Relaxed structures from a DFT study of B on C's site next to F on C's site in SiC (P63mc); 4H polytype, on the quasi-cubic site of C and the quasi-cubic site of C

They can include metastable forms, forms that only their symmetry keeps from distorting, and reference structures, such as a clean host or a free molecule. Many lattices were held, and may come from another functional. Learned potentials proposed many of the starting structures, and made any amorphous part.

A supercell with the defect (1 B, 78 C, 1 F and 80 Si atoms, charge +1, net moment 1 μB), relaxed in HSE06:
160
Lattice="-6.1558 10.6622 0 7.6948 -2.6655 -10.0772 -12.3116 -5.3311 0" pbc="T T T"
Si 0.007 -5.334 -10.075
Si -4.632 -2.675 -10.074
Si -6.17 -0.007 -10.074
Si 0.033 -0.01 -10.051
Si -1.531 2.682 -10.06
Si 4.608 2.669 -10.073
Si -1.504 -2.681 -10.042
C -6.168 -5.322 -8.196
C -3.07 -5.325 -8.192
C -7.703 -2.659 -8.184
C -4.618 -2.663 -8.185
C -1.529 -2.669 -8.168
C 1.538 -2.665 -8.188
C 4.601 -2.659 -8.212
C -9.234 0.008 -8.194
C -6.153 0.01 -8.189
C -3.079 0.004 -8.197
C 0.005 0 -8.175
C 3.075 0.004 -8.191
C -10.777 2.675 -8.195
C -7.696 2.668 -8.184
C -4.617 2.661 -8.196
C -1.54 2.667 -8.186
C 1.536 2.666 -8.197
C -6.154 5.33 -8.186
C -3.082 5.332 -8.199
C -0.004 5.327 -8.208
Si -4.623 -6.191 -7.601
Si -3.079 -3.552 -7.557
Si -6.164 -3.545 -7.564
Si -7.697 -0.883 -7.561
Si -4.618 -0.886 -7.56
Si -1.538 -0.887 -7.555
Si 1.542 -0.89 -7.553
Si 4.608 -0.885 -7.571
Si -9.236 1.778 -7.578
Si -6.156 1.78 -7.557
Si -3.078 1.778 -7.557
Si 0.001 1.782 -7.554
Si 3.073 1.78 -7.559
Si -7.694 4.446 -7.56
Si -4.616 4.442 -7.561
Si -1.548 4.443 -7.567
Si 1.54 4.441 -7.575
Si -3.085 7.106 -7.567
Si -0.029 7.106 -7.617
Si 0.006 -3.558 -7.549
C -7.708 -6.213 -5.673
C -3.083 -3.559 -5.66
C -9.239 -3.549 -5.665
C -6.164 -3.542 -5.669
C -10.764 -0.891 -5.695
C -7.7 -0.874 -5.664
C -4.618 -0.887 -5.665
C -1.544 -0.888 -5.664
C 1.533 -0.887 -5.661
C -12.355 1.787 -5.736
C -6.163 1.78 -5.662
C -3.08 1.777 -5.666
C -0.003 1.782 -5.662
C -7.699 4.442 -5.662
C -4.62 4.442 -5.667
C -1.552 4.443 -5.69
C -10.786 4.474 -5.698
C -6.16 7.105 -5.659
C -3.093 7.108 -5.672
C -9.261 1.793 -5.636
Si -10.835 2.691 -5.321
Si -6.182 -5.31 -5.065
Si -9.231 5.33 -5.051
Si 0.002 5.33 -5.085
Si -1.57 8.004 -5.064
Si -7.703 -2.656 -5.049
Si -4.62 -2.663 -5.043
Si -1.542 -2.664 -5.044
Si -9.248 -0.007 -5.041
Si -6.153 0.003 -5.04
Si -3.079 0.003 -5.041
Si -0.004 0.006 -5.041
Si 3.066 0.009 -5.043
Si -7.69 2.675 -5.041
Si -4.613 2.669 -5.042
Si -1.539 2.677 -5.041
Si 1.536 2.673 -5.04
Si -6.153 5.332 -5.041
Si -3.077 5.332 -5.039
Si -4.626 7.999 -5.042
F -11.189 2.896 -3.51
C -9.245 -5.323 -3.153
C -7.684 -2.663 -3.157
C -4.614 -2.678 -3.154
C -6.132 -0.005 -3.151
C -3.074 -0.006 -3.154
C -0.005 0.001 -3.152
B -12.304 0.06 -3.165
C -7.647 2.648 -3.152
C -13.917 2.692 -3.166
C -4.597 2.664 -3.154
C -1.54 2.662 -3.152
C -9.245 5.307 -3.153
C -6.165 5.328 -3.151
C -12.329 5.355 -3.165
C -7.703 7.993 -3.155
C -4.64 7.998 -3.153
C -10.757 -2.68 -3.149
C -9.168 -0.014 -3.147
C -3.107 5.341 -3.149
Si -10.777 -4.441 -2.525
Si -7.718 -4.421 -2.521
Si -12.297 -1.787 -2.51
Si -9.218 -1.805 -2.514
Si -6.145 -1.779 -2.521
Si -3.08 -1.778 -2.526
Si -13.888 0.91 -2.499
Si -7.652 0.874 -2.504
Si -4.601 0.89 -2.525
Si -1.54 0.891 -2.526
Si -15.438 3.572 -2.524
Si -6.113 3.558 -2.517
Si -3.064 3.565 -2.524
Si -12.525 3.661 -2.504
Si -10.775 6.217 -2.514
Si -7.69 6.225 -2.523
Si -4.629 6.222 -2.522
Si -6.168 8.89 -2.525
Si -10.704 0.639 -2.39
Si -9.019 3.616 -2.412
C -12.298 3.541 -0.666
C -10.769 -4.44 -0.626
C -12.308 -1.789 -0.605
C -9.223 -1.78 -0.62
C -6.152 -1.779 -0.627
C -13.867 0.9 -0.597
C -10.734 0.875 -0.566
C -7.68 0.888 -0.613
C -4.614 0.893 -0.631
C -1.54 0.89 -0.629
C -15.392 3.56 -0.627
C -9.202 3.56 -0.582
C -6.145 3.554 -0.625
C -3.074 3.562 -0.626
C -13.848 6.217 -0.625
C -10.768 6.215 -0.625
C -7.694 6.219 -0.631
C -4.622 6.225 -0.624
C -9.235 8.885 -0.633
C -6.158 8.889 -0.63
Si -10.77 -2.666 -0.002
Si -6.143 -0.003 0.001
Si -3.082 0.002 -0.019
Si -0.001 0.004 -0.017
Si -10.755 2.659 -0.004
Si -4.607 2.667 -0.004
Si -1.542 2.667 -0.008
Si -15.394 5.333 -0.002
Si -12.306 5.336 -0.004
Si -6.155 5.331 -0.004
Si -10.771 7.999 -0.007
Si -7.697 7.997 -0.015
Si -4.622 8 -0.008
